Relaxed structures: Fm-3m Au(100) on P63mc MoN(10-10)

4 cells of Au(100) on 1 of MoN(10-10), with [01-1] along [0001]; the film is strained by −1.4% and −3.0% in the plane and +3.4% along its normal. The learned potential PET-MAD placed the film on the substrate, for up to three pairs of terminations. DFT then relaxed up to 6 Å on each side of the interface, with the rest of the substrate held and the rest of the film rigid, and the same atoms of each slab alone.

The interface (Au24Mo24N24), relaxed in r2SCAN+rVV10:
72
Lattice="5.6371 0 0 0 5.7333 0 0 0 40.32" pbc="T T F"
N 4.214 1.425 7.027
N 4.211 4.296 7.028
Mo 2.943 5.731 7.73
Mo 2.887 2.859 7.814
Mo 5.54 2.867 7.763
Mo 5.578 5.729 7.814
N 1.404 1.426 8.244
N 1.407 4.297 8.241
N 4.276 2.859 9.344
N 4.151 5.726 9.331
Mo 0.027 1.347 10.066
Mo 2.785 1.515 10.125
Mo 2.787 4.21 10.127
Mo 0.027 4.372 10.064
N 1.301 2.862 10.937
N 1.45 5.728 10.938
N 4.258 1.433 11.754
N 4.256 4.3 11.754
Mo 2.828 2.867 12.476
Mo 2.793 0 12.61
Mo 5.612 0 12.61
Mo 0.01 2.867 12.743
N 1.456 1.432 13.436
N 1.456 4.301 13.436
N 4.275 0 14.263
N 4.097 2.867 14.265
Mo 0.01 1.549 15.025
Mo 0.01 4.184 15.025
Mo 2.828 1.318 15.159
Mo 2.828 4.416 15.159
N 1.276 0.005 15.92
N 1.475 2.868 15.932
N 4.248 1.454 16.745
N 4.288 4.295 16.752
Mo 2.841 5.714 17.469
Mo 5.612 2.833 17.592
Mo 2.79 2.9 17.643
Mo 0.008 0.042 17.711
N 1.46 1.427 18.389
N 1.4 4.317 18.376
N 4.108 0.016 19.21
N 4.301 2.877 19.245
Mo 0.001 1.31 19.957
Mo 2.815 1.607 20.038
Mo 2.812 4.157 20
Mo 0.001 4.447 19.963
N 1.482 0.009 20.672
N 1.3 2.88 20.665
Au 4.211 0.27 22.315
Au 4.179 3.139 22.378
Au 1.378 0.152 22.797
Au 1.36 3.019 22.799
Au 2.803 1.583 24.772
Au 5.559 1.584 24.766
Au 2.796 4.452 24.776
Au 5.554 4.456 24.765
Au 1.359 0.149 26.875
Au 4.179 0.148 26.87
Au 1.359 3.015 26.874
Au 4.18 3.014 26.87
Au 2.769 1.58 28.972
Au 5.588 1.58 28.972
Au 2.769 4.446 28.972
Au 5.588 4.446 28.972
Au 1.356 0.137 31.114
Au 4.175 0.137 31.114
Au 1.356 3.004 31.114
Au 4.175 3.004 31.114
Au 2.768 1.572 33.244
Au 5.586 1.572 33.244
Au 2.768 4.439 33.244
Au 5.586 4.439 33.244

The strained slab of Fm-3m Au(100) alone (Au24), relaxed in r2SCAN+rVV10:
24
Lattice="5.6371 0 0 0 5.7333 0 0 0 24" pbc="T T F"
Au 1.378 0.159 6.796
Au 4.197 0.16 6.796
Au 1.381 3.026 6.796
Au 4.199 3.026 6.796
Au 2.786 1.593 8.873
Au 5.605 1.592 8.873
Au 2.785 4.459 8.873
Au 5.604 4.459 8.873
Au 1.372 0.16 10.974
Au 4.191 0.159 10.974
Au 1.373 3.027 10.973
Au 4.191 3.026 10.974
Au 2.779 1.593 13.062
Au 5.597 1.593 13.062
Au 2.779 4.459 13.062
Au 5.597 4.459 13.062
Au 1.366 0.15 15.203
Au 4.185 0.15 15.203
Au 1.366 3.017 15.203
Au 4.185 3.017 15.203
Au 2.777 1.585 17.333
Au 5.596 1.585 17.333
Au 2.777 4.452 17.333
Au 5.596 4.452 17.333
